Relaxed structures: P-6m2 TaN(11-20) on R-3m Ba3P2O8(0001)

2 cells of TaN(11-20) on 1 of Ba3P2O8(0001), with [1-101] along [1-210]; the film is strained by −3.2% and −4.9% in the plane and +2.1% along its normal. The learned potential PET-MAD placed the film on the substrate, for up to three pairs of terminations. DFT then relaxed up to 6 Å on each side of the interface, with the rest of the substrate held and the rest of the film rigid, and the same atoms of each slab alone.

The interface (9 Ba, 16 N, 24 O, 6 P and 16 Ta atoms), relaxed in r2SCAN+rVV10:
71
Lattice="5.575 0 0 -2.7875 4.8281 0 0 0 44.8" pbc="T T F"
Ba -2.787 4.827 6.561
O 2.78 0.162 6.988
O 1.535 2.341 6.994
O 4.044 2.331 6.996
P 2.786 1.609 7.531
Ba 0.001 3.222 9.032
O 2.785 1.602 9.074
O -2.787 4.827 9.086
P 0 0 10.626
O 0 1.455 11.148
O -1.528 4.101 11.148
O 1.528 4.101 11.148
Ba 2.787 1.609 11.688
Ba 0 3.219 13.413
O 1.26 0.727 13.954
O 4.315 0.727 13.954
O 2.788 3.373 13.954
P 0 0 14.484
O 0 0 16.018
Ba 2.787 1.609 16.034
O 0 3.219 16.05
P 0 3.219 17.585
O -1.26 2.491 18.115
O 1.26 2.491 18.115
O 0 4.673 18.115
Ba 0 0 18.655
Ba 2.787 1.609 20.381
O 1.248 3.939 20.78
O -0.014 1.746 20.967
O -1.281 3.942 20.969
P 0.02 3.229 21.419
O 0.194 3.327 22.933
Ba 2.59 4.712 23.091
O 3.155 1.816 23.294
P 2.718 1.568 24.746
O 1.407 0.812 24.847
O 3.844 0.778 25.497
O 2.601 2.94 25.491
Ba -0.17 3.116 25.535
Ta 3.901 0.613 27.803
Ta 2.486 3.076 27.81
N 0.341 0.198 27.88
N -1.055 2.61 27.902
N 2.486 1.435 29.281
Ta 0.36 1.82 29.255
N 1.094 3.852 29.307
Ta -1.032 4.232 29.26
N 0.401 0.233 30.796
Ta 3.863 0.622 30.8
N -0.994 2.646 30.796
Ta 2.47 3.036 30.8
N 2.485 1.435 32.299
Ta 0.378 1.829 32.291
N 1.092 3.85 32.3
Ta -1.016 4.243 32.292
N 0.39 0.227 33.803
Ta 3.866 0.624 33.807
N -1.003 2.641 33.803
Ta 2.472 3.038 33.807
N 2.489 1.439 35.286
Ta 0.387 1.834 35.292
N 1.095 3.853 35.286
Ta -1.007 4.248 35.292
N 0.406 0.236 36.811
Ta 3.859 0.619 36.808
N -0.987 2.65 36.811
Ta 2.465 3.034 36.808
N 2.452 1.418 38.171
Ta 0.463 1.881 38.241
N 1.059 3.832 38.171
Ta -0.931 4.295 38.241

The strained slab of P-6m2 TaN(11-20) alone (16 N and 16 Ta atoms), relaxed in r2SCAN+rVV10:
32
Lattice="5.575 0 0 -2.7875 4.8281 0 0 0 24" pbc="T T F"
N 0.325 0.184 6.849
Ta 3.919 0.647 6.778
N -1.069 2.598 6.849
Ta 2.525 3.061 6.778
N 2.465 1.419 8.223
Ta 0.357 1.813 8.221
N 1.071 3.833 8.223
Ta -1.037 4.227 8.221
N 0.393 0.223 9.741
Ta 3.853 0.612 9.735
N -1.001 2.637 9.741
Ta 2.46 3.026 9.735
N 2.48 1.428 11.239
Ta 0.372 1.821 11.234
N 1.086 3.842 11.239
Ta -1.021 4.235 11.234
N 0.383 0.218 12.744
Ta 3.859 0.615 12.748
N -1.011 2.632 12.744
Ta 2.465 3.029 12.748
N 2.482 1.43 14.226
Ta 0.38 1.825 14.232
N 1.088 3.844 14.226
Ta -1.014 4.239 14.232
Ta 3.851 0.611 15.749
Ta 2.458 3.025 15.749
N 0.399 0.227 15.752
N -0.995 2.641 15.752
N 2.445 1.409 17.112
N 1.052 3.823 17.112
Ta 0.456 1.872 17.182
Ta -0.938 4.286 17.182
